Relaxed structures: amorphous SiO2/HfO2 with an oxide layer of 75% Cs and 25% Ba

Each slab has the added oxide between SiO2 below and HfO2 above. Learned potentials melted, quenched and relaxed it. DFT then relaxed only its middle, for up to 12 steps.

A slab (Ba2Cs6Hf24O101Si24), relaxed in r2SCAN:
157
Lattice="10.5 0 0 0 10.5 0 0 0 30" pbc="T T F"
O 0.8 4.905 5.084
O 2.121 7.28 5.068
O 0.813 2.128 5.429
O 10.127 7.461 5.439
O 3.674 9.359 5.373
O 4.831 1.484 5.477
O 3.021 3.514 5.545
Si 0.868 6.426 5.652
O 6.137 9.443 5.708
Si 1.425 3.586 5.832
O 0.05 10.174 5.842
Si 3.241 7.932 6.04
Si 4.831 10.38 5.952
Si 4.372 2.923 6.233
O 5.405 4.219 6.218
O 4.287 6.705 6.224
Si 9.913 8.779 6.392
O 6.742 6.724 6.461
Si 0.687 0.964 6.579
O 8.355 8.876 6.622
Si 6.857 8.357 6.704
Si 5.452 5.758 6.831
O 2.126 0.716 7.322
O 1.055 6.288 7.27
O 1.073 3.748 7.408
O 4.603 10.493 7.544
O 2.691 8.242 7.557
O 10.264 1.556 7.803
O 4.023 2.496 7.776
O 0.096 8.623 7.855
Si 3.498 0.993 8.174
Si 1.317 7.613 8.16
O 6.269 8.581 8.19
O 5.309 5.519 8.438
Si 0.381 2.865 8.562
O 9.72 3.755 9.217
O 8.146 9.979 9.506
Si 6.965 8.869 9.636
O 3.424 0.575 9.689
O 1.504 7.516 9.727
O 1.397 2.434 9.764
O 0.185 10.408 10.018
Si 4.781 5.438 10.067
O 7.61 7.527 10.282
O 4.412 3.888 10.444
Si 9.131 0.274 10.471
O 5.874 9.759 10.487
O 8.652 1.844 10.636
O 3.57 6.533 10.607
Si 9.195 3.427 10.707
Si 4.441 10.455 10.786
Si 2.607 7.872 10.861
O 8.262 4.679 11.066
O 5.969 5.832 11.054
O 3.625 9.091 11.194
Si 1.335 2.364 11.401
Si 7.512 6.206 11.364
Si 0.576 9.975 11.568
O 4.646 1.287 11.701
Si 4.268 2.979 11.85
O 10.473 3.24 11.757
O 1.367 8.572 11.881
O 9.456 10.107 11.998
O 1.329 0.847 12.076
O 2.619 3.033 12.065
O 7.961 6.649 12.785
O 5.015 3.471 13.118
Cs 6.623 9.123 13.721
Cs 7.681 2.884 13.882
Cs 10.455 5.887 14.1
Cs 3.444 1.497 14.994
Cs 4.732 5.253 16.022
O 6.274 7.929 16.106
O 9.201 4.065 16.197
O 5.394 0.016 16.381
O 6.936 2.745 16.597
O 0.687 7.185 16.66
O 3.307 8.034 16.761
Si 7.94 3.874 17.203
Ba 8.512 7.64 17.268
Hf 5.088 8.756 17.342
O 4.217 2.435 17.493
O 7.203 5.306 17.459
Cs 0.546 0.759 17.579
Si 1.969 7.542 17.581
Hf 6.043 1.32 17.764
Ba 0.172 4.819 18.191
O 7.88 0.577 18.423
O 2.356 6.163 18.418
O 8.425 3.467 18.729
O 1.655 8.715 18.663
O 5.87 7.547 18.818
O 4.929 5.021 19.121
O 5.259 10.137 19.141
O 1.926 3.284 19.185
Hf 4.019 3.308 19.291
O 5.766 2.313 19.512
O 8.836 6.107 19.466
O 8.793 8.764 19.457
Hf 6.769 5.655 19.569
O 1.728 0.482 20.057
Hf 8.584 0.147 20.228
O 9.999 1.619 20.329
Hf 2.37 5.982 20.451
O 3.496 7.517 20.626
Hf 5.425 8.367 20.648
Hf 1.855 9.143 20.619
O 0.667 6.996 20.717
Hf 8.693 3.19 20.758
Hf 5.349 0.967 20.941
O 3.619 1.981 20.868
Hf 1.517 2.303 20.857
Hf 9.171 7.501 20.876
O 6.981 7.091 21.037
O 7.446 1.599 21.114
O 0.077 4.045 21.183
O 7.166 4.439 21.171
O 3.324 4.487 21.236
O 10.388 9.473 21.282
O 3.855 9.831 21.311
O 6.834 9.761 21.254
O 8.824 3.047 22.878
O 1.825 3.051 22.874
O 5.322 3.053 22.876
O 1.824 8.299 22.89
O 5.323 8.3 22.89
O 8.823 8.297 22.889
O 1.825 0.325 23.078
O 5.327 0.326 23.08
O 8.825 0.32 23.082
O 1.824 5.577 23.075
O 5.33 5.577 23.08
O 8.827 5.575 23.076
Hf 0.075 4.463 23.36
Hf 3.575 4.465 23.36
Hf 7.077 4.463 23.363
Hf 0.076 9.711 23.373
Hf 3.575 9.712 23.373
Hf 7.074 9.711 23.375
Hf 1.826 1.802 24.459
Hf 5.326 1.801 24.461
Hf 8.826 1.797 24.462
Hf 1.826 7.044 24.469
Hf 5.327 7.046 24.471
Hf 8.827 7.043 24.469
O 0.078 3.092 24.831
O 3.572 3.093 24.831
O 7.071 3.09 24.833
O 0.076 8.338 24.845
O 3.574 8.339 24.845
O 7.071 8.337 24.847
O 0.076 0.653 24.892
O 3.576 0.654 24.89
O 7.076 0.652 24.895
O 0.075 5.897 24.891
O 3.575 5.898 24.889
O 7.081 5.897 24.894

A slab (Ba2Cs6Hf24O101Si24), relaxed in r2SCAN:
157
Lattice="10.5 0 0 0 10.5 0 0 0 30" pbc="T T F"
O 8.537 1.519 5.123
O 7.318 6.586 5.225
O 7.627 9.33 5.159
O 8.149 4.062 5.398
O 9.685 7.836 5.355
O 0.241 3.421 5.465
O 1.026 5.926 5.629
Si 9.214 2.897 5.782
O 5.529 4.662 5.77
Si 8.112 7.9 5.789
Si 7.677 0.293 5.853
O 2.837 4.144 6.017
Si 7.079 5.138 5.959
Si 0.442 7.311 6.207
O 6.146 0.677 6.287
Si 1.261 4.443 6.267
O 1.574 8.473 6.473
Si 4.309 4.074 6.695
O 4.557 2.524 7.008
O 8.451 0.153 7.271
O 9.367 2.627 7.38
O 7.882 7.853 7.41
Si 5.653 1.527 7.606
O 7.405 5.312 7.551
O 10.353 6.924 7.658
O 3.285 7.091 7.771
O 0.984 4.418 7.886
Si 2.449 8.462 7.857
Si 8.473 1.536 8.14
O 4.376 4.827 8.13
O 7.002 2.208 8.209
O 3.362 9.729 8.205
Si 7.291 6.694 8.399
O 5.745 7.101 8.547
Si 4.351 6.326 8.706
O 5.192 0.733 8.932
O 1.498 8.366 9.149
Si 0.082 7.561 9.178
Si 0.486 4.607 9.398
O 9.141 1.006 9.502
Si 3.931 10.444 9.507
O 8.139 6.592 9.738
O 9.649 8.826 9.682
O 9.603 3.901 9.921
O 0.427 6.15 9.921
O 2.937 1.002 10.217
O 1.663 3.854 10.235
O 3.938 6.137 10.283
Si 9.617 10.269 10.436
O 4.287 9.332 10.627
O 0.579 0.213 11.031
Si 8.182 6.61 11.405
Si 1.971 0.828 11.514
Si 9.166 3.852 11.511
O 8.645 10.297 11.735
Si 1.568 3.787 11.84
O 8.048 4.985 11.796
O 6.76 7.341 11.755
O 8.545 2.426 11.925
Si 3.526 6.17 11.85
O 9.453 7.245 12.018
O 2.784 7.619 12.088
Si 3.656 9.002 12.087
O 1.96 2.261 12.281
O 0.068 4.098 12.35
O 2.629 4.907 12.374
Cs 5.274 2.638 12.46
O 2.688 10.238 12.521
Si 8.583 1.034 12.823
O 4.797 6.158 12.873
Si 5.888 7.412 13.107
O 4.893 8.771 13.104
O 7.295 0.994 13.788
O 9.785 0.987 13.893
Cs 0.053 8.594 13.956
O 6.665 7.425 14.467
O 4.182 2.054 14.974
Hf 8.446 1.472 15.588
Cs 1.486 1.558 15.756
Cs 6.531 5.019 15.834
O 9.061 3.218 15.917
Ba 5.656 9.373 15.93
Cs 2.316 5.766 16.241
O 6.67 1.56 16.463
Hf 4.816 2.091 16.74
O 9.299 0.194 16.86
O 4.471 7.471 17.027
O 4.127 3.882 17.354
O 4.034 0.416 17.485
Cs 9.383 7.605 17.766
Ba 9.422 3.896 18.389
O 0.684 5.606 18.672
O 0.752 9.489 18.736
Hf 9.772 0.408 18.817
O 0.578 1.998 18.774
O 5.899 5.641 18.896
Hf 4.66 7.405 18.934
O 5.931 9.115 18.902
O 5.305 2.2 19.131
O 8.232 1.696 19.281
Hf 4.388 4.181 19.302
Hf 4.468 0.152 19.422
O 3.333 5.993 19.535
O 3.419 8.847 19.694
O 8.67 9.65 19.835
O 2.727 3.657 20.193
O 8.119 7.165 20.25
O 2.858 0.698 20.431
O 7.971 4.006 20.445
Hf 1.498 5.557 20.39
Hf 6.863 2.294 20.511
Hf 1.591 9.282 20.474
Hf 1.43 2.183 20.569
Hf 6.968 5.672 20.648
Hf 7.103 8.917 20.588
O 5.907 0.35 20.969
O 0.324 0.419 21.027
O 5.511 3.966 21.048
O 0.838 7.437 20.973
O 5.618 7.372 21.026
O 0.353 3.917 21.056
O 1.6 2.155 22.702
O 6.848 2.16 22.681
O 1.599 5.66 22.704
O 6.846 5.664 22.683
O 1.6 9.162 22.703
O 6.845 9.171 22.68
O 4.319 2.163 22.885
O 9.573 2.157 22.889
O 4.316 5.664 22.881
O 9.573 5.661 22.892
O 4.316 9.164 22.883
O 9.572 9.16 22.887
Hf 0.191 0.409 23.184
Hf 5.436 0.413 23.164
Hf 0.188 3.909 23.186
Hf 5.434 3.914 23.165
Hf 0.189 7.412 23.186
Hf 5.433 7.415 23.162
Hf 2.855 2.16 24.284
Hf 8.096 2.158 24.27
Hf 2.855 5.661 24.284
Hf 8.096 5.662 24.271
Hf 2.855 9.161 24.285
Hf 8.096 9.162 24.268
O 6.803 0.418 24.64
O 6.803 3.915 24.638
O 6.803 7.42 24.634
O 1.56 0.413 24.661
O 4.004 0.41 24.701
O 9.246 0.408 24.703
O 1.558 3.911 24.661
O 4.002 3.913 24.699
O 9.242 3.908 24.702
O 1.559 7.413 24.661
O 4.003 7.411 24.7
O 9.243 7.412 24.704

A slab (Ba2Cs6Hf24O101Si24), relaxed in r2SCAN:
157
Lattice="10.5 0 0 0 10.5 0 0 0 30" pbc="T T F"
O 0.289 7.352 5.104
O 8.168 8.371 5.102
O 5.524 9.154 5.234
O 7.539 0.433 5.262
O 8.546 5.795 5.311
O 2.95 8.216 5.309
O 7.878 3.098 5.638
Si 9.219 7.242 5.637
Si 7.068 9.426 5.704
O 3.415 0.221 5.964
O 9.895 1.526 6.031
O 10.325 4.081 6.009
Si 1.636 7.568 6.03
Si 4.06 9.236 5.963
Si 8.265 1.59 6.139
Si 8.732 4.411 6.13
O 1.94 2.366 6.157
Si 0.412 2.685 6.574
O 2.099 6.208 6.803
Si 2.875 1.327 7.008
O 1.203 8.597 7.22
O 9.375 7.399 7.254
O 7.112 9.356 7.336
O 4.313 8.902 7.514
O 7.849 1.303 7.718
O 4.19 2.051 7.654
O 8.316 4.594 7.674
Si 10.303 8.498 8.017
O 9.588 9.929 7.968
O 1.874 0.763 8.198
O 0.317 2.795 8.203
O 5.764 4.244 8.203
O 3.12 4.274 8.228
Si 2.657 5.803 8.277
Si 8.041 10.284 8.303
Si 5.112 7.827 8.519
Si 4.426 3.384 8.556
O 3.954 6.67 8.733
Si 7.238 4.612 8.872
Si 0.921 1.707 9.213
O 1.434 5.884 9.293
O 0.149 8.133 9.537
O 7.449 6.089 9.581
O 5.246 8.51 9.93
O 7.7 10.091 9.856
O 0.156 0.578 10.147
O 4.309 3.003 10.094
O 7.521 3.602 10.128
Ba 2.834 9.377 10.137
Si 0.745 6.844 10.407
O 1.449 2.481 10.556
O 9.907 6.049 10.877
Si 8.337 6.424 10.938
O 8.203 7.967 11.333
O 1.826 7.397 11.408
Si 7.739 9.52 11.4
O 5.557 1.266 11.501
Si 0.725 1.316 11.552
Si 4.755 2.66 11.587
Si 7.34 3.86 11.748
O 2.023 0.433 12.065
O 5.729 3.864 12.084
O 7.726 5.424 12.076
O 6.304 9.43 12.195
O 8.637 10.477 12.331
Cs 4.677 6.792 12.377
O 3.555 2.495 12.636
O 10.233 1.74 12.669
O 8.098 2.835 12.66
Si 5.786 0.329 12.842
Si 2.95 1.082 13.309
O 4.279 0.081 13.433
Si 8.605 1.363 13.374
O 6.864 0.994 13.8
O 2.103 1.359 14.548
Cs 0.68 3.863 14.571
O 9.068 1.526 14.921
Cs 6.455 3.727 15.526
Cs 3.689 1.402 16.695
Cs 9.482 7.442 16.695
Cs 3.041 6.838 16.783
Hf 9.381 1.537 17.028
O 0.984 5.139 17.004
O 0.683 2.337 17.151
O 4.388 4.297 17.204
O 8.507 10.213 17.338
O 8.303 3.109 17.468
O 2.011 9.746 18.129
Hf 1.192 3.863 18.418
O 9.282 5.887 18.948
O 2.897 2.681 18.977
Ba 4.479 9.507 19
O 6.372 0.563 19.118
O 6.232 3.079 19.114
O 6.248 5.58 19.096
O 9.848 0.774 19.177
Hf 4.559 4.205 19.174
Hf 8.006 4.227 19.246
O 2.722 5.307 19.189
Hf 8.01 9.933 19.302
O 9.967 3.501 19.41
O 6.831 8.338 19.626
Hf 0.77 9.665 19.561
O 9.525 8.575 19.759
O 1.362 7.85 20.212
O 4.318 7.743 20.526
Hf 9.865 6.721 20.61
Hf 6.238 1.755 20.72
Hf 6.155 6.793 20.684
Hf 9.838 2.011 20.826
Hf 2.732 6.503 20.783
Hf 2.853 1.87 20.864
O 8.008 2.968 20.881
O 4.535 2.941 20.974
O 1.241 0.269 21.135
O 1.146 2.828 21.116
O 4.454 0.414 21.155
O 8.058 0.379 21.178
O 4.56 5.42 21.201
O 8.029 5.807 21.186
O 0.915 5.573 21.267
O 2.782 1.503 22.877
O 6.279 1.5 22.876
O 9.782 1.498 22.876
O 6.282 6.748 22.873
O 9.784 6.748 22.874
O 2.775 6.751 22.872
O 2.78 4.225 23.067
O 6.282 4.223 23.067
O 9.781 4.22 23.063
O 2.782 9.477 23.068
O 6.281 9.473 23.066
O 9.781 9.472 23.065
Hf 1.032 0.093 23.359
Hf 4.532 0.093 23.36
Hf 8.032 0.09 23.358
Hf 1.03 5.342 23.356
Hf 4.531 5.34 23.355
Hf 8.033 5.34 23.356
Hf 2.781 2.757 24.46
Hf 6.281 2.755 24.459
Hf 9.781 2.756 24.458
Hf 2.78 8.005 24.456
Hf 6.281 8.005 24.455
Hf 9.781 8.005 24.456
O 1.031 1.465 24.831
O 4.532 1.466 24.832
O 8.031 1.464 24.828
O 1.031 6.714 24.829
O 4.527 6.715 24.823
O 8.033 6.714 24.826
O 1.029 3.907 24.885
O 4.53 3.907 24.885
O 8.033 3.906 24.886
O 1.03 9.156 24.886
O 4.531 9.155 24.885
O 8.03 9.155 24.885

A slab (Ba2Cs6Hf24O101Si24), relaxed in r2SCAN:
157
Lattice="10.5 0 0 0 10.5 0 0 0 30" pbc="T T F"
O 8.62 4.161 5.083
O 0.747 5.16 5.241
O 5.714 4.137 5.275
O 2.702 7.331 5.368
O 5.277 7.773 5.554
O 3.892 2.138 5.703
O 7.341 6.293 5.692
Si 7.195 4.681 5.753
Si 10.064 4.243 5.902
O 3.81 9.864 5.88
O 3.202 4.806 5.991
Si 2.022 5.938 5.957
Si 4.367 3.67 6.125
Si 3.845 8.242 6.122
O 0.061 2.708 6.251
O 7.486 8.92 6.34
Si 6.628 7.547 6.408
O 9.301 0.423 6.521
Si 3.911 0.792 6.661
Si 8.727 9.537 7.172
O 7.202 4.192 7.291
O 1.394 6.51 7.34
O 9.757 8.275 7.254
Si 9.943 1.676 7.376
O 9.688 4.899 7.354
O 2.667 0.768 7.671
O 5.21 1.019 7.656
O 4.679 3.568 7.715
O 3.847 7.892 7.726
O 6.277 7.185 7.975
Si 0.535 7.675 8.06
Si 8.517 4.153 8.211
O 8.979 2.593 8.327
O 1.433 8.998 8.304
O 0.371 0.977 8.507
Si 5.148 2.332 8.643
O 8.257 10.079 8.622
Si 1.675 0.043 8.708
Si 4.896 7.31 8.833
O 6.552 2.584 9.416
O 0.069 6.852 9.376
O 4.242 6.017 9.5
O 8.169 4.912 9.615
O 4.06 2.179 9.833
O 5.482 8.151 10.1
O 2.024 0.147 10.24
Si 8.378 10.307 10.202
O 1.994 5.291 10.569
O 8.37 1.325 10.716
Si 0.606 6.065 10.692
O 9.774 9.646 10.741
O 8.25 7.619 10.769
Si 7.077 2.303 10.931
Si 3.573 5.672 10.976
O 7.069 9.813 11.036
Si 6.745 8.23 11.105
Si 8.462 4.864 11.232
O 10.096 4.888 11.236
Si 4.234 2.665 11.387
O 4.344 4.289 11.411
Ba 0.652 1.828 11.605
Si 9.581 8.247 11.569
O 7.881 3.451 11.709
O 0.389 7.3 11.75
O 5.739 2.021 11.81
O 3.527 6.793 12.057
Cs 3.815 9.738 12.076
O 3.114 2.157 12.37
O 7.926 5.779 12.451
O 6.311 7.757 12.579
O 9.246 8.674 13.06
Si 6.878 6.502 13.509
O 0.011 1.419 14.06
O 5.803 5.626 14.229
Si 8.808 8.534 14.613
O 7.826 7.242 14.676
Cs 2.88 7.394 14.748
Cs 3.951 3.398 14.849
O 8.325 9.967 15.074
Hf 10.345 0.249 15.518
O 10.209 8.399 15.524
Cs 10.111 3.866 15.93
O 1.771 0.336 16.207
Cs 6.453 0.738 16.899
O 9.461 1.082 17.047
Cs 6.24 5.938 17.004
O 1.532 6.583 17.235
O 9.106 6.085 17.417
Hf 10.298 7.643 17.524
O 3.75 2.418 17.829
Hf 2.569 0.864 17.961
O 8.768 8.899 18.304
O 4.002 10.054 18.515
O 0.804 9.329 18.605
O 3.91 4.978 18.706
O 0.896 1.558 18.811
O 0.47 4.255 18.811
Hf 9.727 0.327 18.888
O 7.883 3.67 18.863
Hf 2.012 5.597 18.915
Hf 8.983 5.343 19.324
O 7.755 0.409 19.497
O 0.035 6.819 19.509
Hf 4.202 3.236 19.843
O 7.649 6.833 19.802
O 5.611 1.673 20.042
O 2.547 7.049 20.116
O 2.985 1.61 20.208
Hf 7.864 8.816 20.151
Hf 0.706 2.91 20.33
Hf 4.335 0.083 20.363
O 9.534 1.742 20.443
Hf 7.544 2.421 20.358
Hf 1.09 8.369 20.401
Ba 5.051 6.668 20.474
O 2.453 4.147 20.73
O 5.926 4.094 20.821
O 5.969 9.318 20.819
O 9.681 9.363 20.831
O 9.603 4.255 20.934
O 2.603 9.58 20.938
O 0.801 2.873 22.505
O 4.299 2.878 22.502
O 7.808 2.873 22.504
O 0.804 8.122 22.512
O 4.303 8.126 22.51
O 7.812 8.121 22.513
O 0.8 0.15 22.707
O 7.804 0.148 22.706
O 4.301 0.152 22.702
O 0.802 5.4 22.705
O 4.304 5.404 22.697
O 7.805 5.401 22.702
Hf 2.553 4.29 22.986
Hf 6.053 4.291 22.985
Hf 9.554 4.287 22.99
Hf 2.55 9.538 22.995
Hf 6.052 9.539 22.994
Hf 9.554 9.536 22.998
Hf 0.801 1.627 24.092
Hf 4.301 1.628 24.086
Hf 7.802 1.625 24.09
Hf 0.804 6.873 24.097
Hf 4.305 6.874 24.092
Hf 7.807 6.872 24.096
O 2.552 0.482 24.517
O 6.05 0.481 24.515
O 9.55 0.479 24.52
O 2.55 2.922 24.461
O 6.05 2.921 24.456
O 9.551 2.921 24.466
O 2.557 5.727 24.514
O 6.054 5.728 24.513
O 9.553 5.726 24.518
O 2.552 8.17 24.468
O 6.055 8.17 24.466
O 9.557 8.168 24.475

A slab (Ba2Cs6Hf24O101Si24), relaxed in r2SCAN:
157
Lattice="10.5 0 0 0 10.5 0 0 0 30" pbc="T T F"
O 6.755 5.609 5.119
O 3.919 6.022 5.109
O 9.316 6.219 5.126
O 10.026 8.776 5.125
O 8.464 3.611 5.293
O 1.366 6.71 5.291
O 8.96 0.891 5.508
Si 8.218 5.173 5.692
Si 10.4 7.28 5.693
O 2.693 2.35 5.806
Si 5.292 5.45 5.792
O 5.055 3.831 5.86
O 0.951 0.298 5.973
Si 9.948 10.167 5.975
Si 2.692 6.386 6.143
Si 8.991 2.382 6.212
O 4.995 1.237 6.5
Si 4.161 2.634 6.477
O 0.071 2.704 6.484
Si 1.38 1.749 6.571
O 3.12 7.67 7.037
O 5.299 9.043 7.111
O 2.547 5.173 7.236
O 5.401 6.365 7.159
O 8.339 5.241 7.311
O 10.437 7.407 7.324
O 9.418 9.768 7.473
Si 5.199 0.071 7.626
O 8.08 2.36 7.566
Si 4.609 7.704 7.694
O 3.86 3.095 7.999
O 1.715 1.569 8.134
O 6.625 0.3 8.334
Si 9.597 8.398 8.323
O 3.906 0.121 8.604
Si 3.162 4.442 8.564
O 8.208 7.57 8.592
Si 8.342 5.941 8.752
Si 7.634 1.502 8.895
Si 2.545 0.709 9.272
O 4.42 5.112 9.344
O 4.554 7.67 9.337
O 1.958 4.421 9.639
O 9.788 5.974 9.615
O 9.03 1.08 9.67
O 7.285 5.235 9.697
O 9.956 8.951 9.711
O 6.84 2.313 10.064
O 1.781 9.933 10.06
Si 4.474 6.372 10.352
O 2.949 1.689 10.475
Si 0.479 9.296 10.85
Si 9.682 1.34 11.154
O 0.502 2.276 11.186
Si 2.049 4.971 11.183
O 3.075 6.255 11.189
Si 10.039 6.437 11.175
Si 7.161 5.542 11.292
O 5.764 6.393 11.347
O 0.426 7.815 11.56
Si 6.985 2.51 11.717
Si 2.06 2.177 11.77
O 0.58 5.341 11.759
O 8.508 6.368 11.8
O 10.235 10.406 11.76
O 7.047 4.136 12.041
Cs 4.736 9.728 11.993
O 8.521 1.962 12.081
O 2.559 3.728 12.073
O 5.899 1.817 12.601
O 2.272 1.344 13.074
O 4.253 7.581 13.765
Ba 4.224 2.724 14.529
Cs 1.572 9.433 14.55
Cs 0.207 2.949 14.954
O 3.466 5.185 15.015
Si 3.775 6.72 14.959
Cs 7.285 0.161 15.439
O 9.921 8.296 15.93
O 3.424 7.463 16.327
O 3.728 0.337 16.544
O 5.564 2.526 16.585
O 0.161 0.709 16.773
O 2.433 2.695 17.091
Cs 7.772 6.524 17.125
O 5.92 8.96 17.118
Hf 4.004 9.108 17.466
Hf 10.128 9.334 17.486
Hf 4.208 1.923 17.829
Ba 2.413 5.267 17.957
O 8.261 9.642 17.976
O 1.846 9.092 18.05
Hf 1.095 1.661 18.296
O 0.065 3.283 18.7
O 5.04 0.329 19.01
O 4.371 3.743 18.966
Cs 7.267 3.02 19.121
O 10.124 7.736 19.075
O 4.714 8.138 19.134
Hf 6.65 9.361 19.139
O 0.176 0.135 19.419
O 2.741 1.347 19.512
O 8.882 5.214 19.896
Hf 1.284 8.663 19.922
O 2.396 7.002 20.007
O 7.384 7.766 20.056
O 7.618 0.328 20.279
O 1.982 4.163 20.434
Hf 10.46 4.09 20.613
Hf 9.092 7.042 20.699
Hf 4.025 0.419 20.862
Hf 3.871 3.967 20.877
Hf 4.059 7.602 20.92
Hf 9.384 0.376 20.965
O 2.716 9.38 21.091
O 4.802 5.715 21.307
O 4.835 2.233 21.394
O 10.17 2.215 21.361
O 10.214 9.038 21.395
O 5.249 9.318 21.389
O 0.127 5.89 21.514
O 3.843 0.471 23.064
O 9.093 0.476 23.062
O 3.847 3.972 23.064
O 9.097 3.977 23.063
O 3.849 7.477 23.067
O 9.1 7.469 23.065
O 1.118 0.471 23.258
O 6.368 0.472 23.261
O 1.122 3.972 23.26
O 6.372 3.973 23.258
O 1.127 7.471 23.258
O 6.374 7.47 23.26
Hf 0.004 2.222 23.545
Hf 5.254 2.223 23.548
Hf 0.006 5.722 23.549
Hf 5.258 5.721 23.549
Hf 0.007 9.22 23.545
Hf 5.255 9.22 23.549
Hf 2.589 0.47 24.647
Hf 7.839 0.472 24.646
Hf 2.589 3.969 24.648
Hf 7.841 3.972 24.648
Hf 2.593 7.47 24.65
Hf 7.843 7.471 24.648
O 3.881 2.221 25.017
O 9.131 2.224 25.014
O 3.884 5.719 25.018
O 9.135 5.721 25.02
O 3.884 9.223 25.022
O 9.133 9.224 25.013
O 1.44 2.219 25.074
O 6.691 2.224 25.075
O 1.443 5.722 25.078
O 6.694 5.721 25.077
O 1.442 9.22 25.074
O 6.693 9.22 25.075

A slab (Ba2Cs6Hf24O101Si24), relaxed in r2SCAN:
157
Lattice="10.5 0 0 0 10.5 0 0 0 30" pbc="T T F"
O 10.116 6.56 5.142
O 10.09 9.16 5.072
O 9.346 1.275 5.156
O 9.196 4.045 5.288
O 2.081 8.043 5.382
Si 0.441 7.893 5.653
O 7.469 5.895 5.822
Si 9.2 10.285 5.848
Si 9.087 5.543 5.933
O 7.614 9.796 5.944
O 4.703 9.292 5.972
O 5.853 1.203 6.138
Si 9.341 2.633 6.077
O 4.55 5.86 6.129
Si 3.198 8.731 6.454
Si 6.062 10.117 6.484
O 5.995 3.833 6.599
Si 6.083 5.442 6.595
O 0.166 2.857 6.979
O 2.293 9.936 7.048
Si 6.465 2.39 7.081
O 8.076 2.392 7.057
Si 3.392 6.002 7.33
O 0.282 7.858 7.295
O 10.027 10.475 7.253
O 1.754 5.787 7.396
O 9.614 5.577 7.51
O 3.493 7.612 7.607
Si 1.002 10.329 7.948
O 6.267 6.156 8.039
Si 0.398 6.431 8.105
O 6.15 9.936 8.1
O 3.85 4.76 8.3
O 1.461 1.271 8.529
Si 0.568 2.601 8.521
O 6.029 2.026 8.599
Si 6.309 0.568 9.231
O 1.221 3.791 9.291
O 0.794 9.46 9.347
O 9.639 2.228 9.384
Si 6.554 6.137 9.611
O 0.264 6.537 9.696
O 7.776 0.378 9.847
Si 4.233 4.529 9.862
O 8.097 6.446 9.912
O 5.86 4.737 10.095
O 5.246 0.553 10.437
O 5.735 7.33 10.365
Si 8.899 1.372 10.488
O 3.895 3.042 10.472
O 3.571 5.821 10.683
Si 9.488 6.721 10.685
Si 0.214 9.508 10.847
O 3.595 8.639 10.998
O 9.927 0.364 11.234
Si 4.338 7.191 11.19
O 9.659 8.285 11.158
Si 4.515 1.757 11.266
O 8.171 2.162 11.704
O 3.332 0.826 11.942
O 9.527 5.715 11.927
O 1.382 9.495 11.972
Cs 1.254 3.772 12.064
Si 2.981 9.71 12.078
O 5.581 2.39 12.309
Cs 7.014 9.227 12.66
Si 7.119 2.737 12.811
O 4.681 7.071 12.762
O 7.448 4.318 12.955
Si 8.687 5.357 13.358
O 3.511 9.267 13.546
O 8.137 6.775 13.909
Si 3.777 7.658 14.033
O 2.409 6.89 14.14
O 7.215 1.942 14.252
O 9.782 4.742 14.346
Ba 0.128 7.074 15.178
O 4.688 7.751 15.343
O 5.968 4.428 15.742
Hf 6.673 2.753 16.066
Ba 6.854 6.663 16.134
Cs 3.636 10.3 16.282
Cs 9.418 0.095 16.511
Cs 3.34 5.359 16.504
O 1.675 8.051 17.035
O 8.299 2.75 17.143
O 5.334 2.073 17.388
O 8.78 7.902 17.402
Cs 1.415 2.592 18.005
O 10.027 4.473 18.927
Hf 1.603 8.235 18.906
O 0.102 9.639 18.948
O 6.752 4.256 19.015
O 6.626 6.918 19.021
Hf 8.571 3.128 19.103
O 3.637 3.951 19.075
O 3.439 9.396 19.075
O 6.678 9.373 19.142
Hf 5.295 2.824 19.267
Hf 8.485 8.088 19.291
O 3.182 6.813 19.396
O 9.733 1.631 19.572
Hf 4.986 7.98 19.642
O 0.106 7.102 19.661
O 7.117 1.851 19.89
O 4.802 1.204 20.365
O 1.748 1.282 20.439
Hf 0.023 0.198 20.62
Hf 3.434 5.189 20.62
Hf 10.207 5.416 20.634
Hf 6.804 5.481 20.645
Hf 3.205 0.065 20.748
Hf 6.694 0.127 20.664
O 8.444 6.648 20.777
O 5.078 6.555 21.032
O 8.587 9.624 20.992
O 5.155 4.012 21.149
O 8.534 4.106 21.107
O 1.565 4.573 21.093
O 1.62 9.236 21.164
O 5.066 9.278 21.199
O 3.323 0.032 22.805
O 6.834 0.027 22.809
O 10.334 0.031 22.807
O 3.318 5.28 22.802
O 6.833 5.276 22.804
O 10.322 5.282 22.805
O 3.323 2.756 22.995
O 6.826 2.75 22.993
O 10.323 2.755 22.997
O 3.328 8.006 22.991
O 6.831 8.003 22.997
O 10.329 8.005 23.002
Hf 1.572 3.874 23.286
Hf 5.075 3.869 23.283
Hf 8.575 3.873 23.288
Hf 1.579 9.126 23.289
Hf 5.079 9.122 23.288
Hf 8.582 9.122 23.291
Hf 3.324 1.289 24.387
Hf 6.827 1.289 24.388
Hf 10.326 1.288 24.388
Hf 3.325 6.54 24.382
Hf 6.828 6.536 24.385
Hf 10.328 6.536 24.389
O 5.075 5.247 24.747
O 1.574 2.44 24.815
O 5.075 2.438 24.813
O 8.572 2.44 24.817
O 1.573 5.248 24.757
O 8.577 5.247 24.761
O 1.582 7.689 24.815
O 5.076 7.686 24.813
O 8.576 7.688 24.819
O 1.579 10.498 24.762
O 5.076 10.497 24.756
O 8.583 10.498 24.76
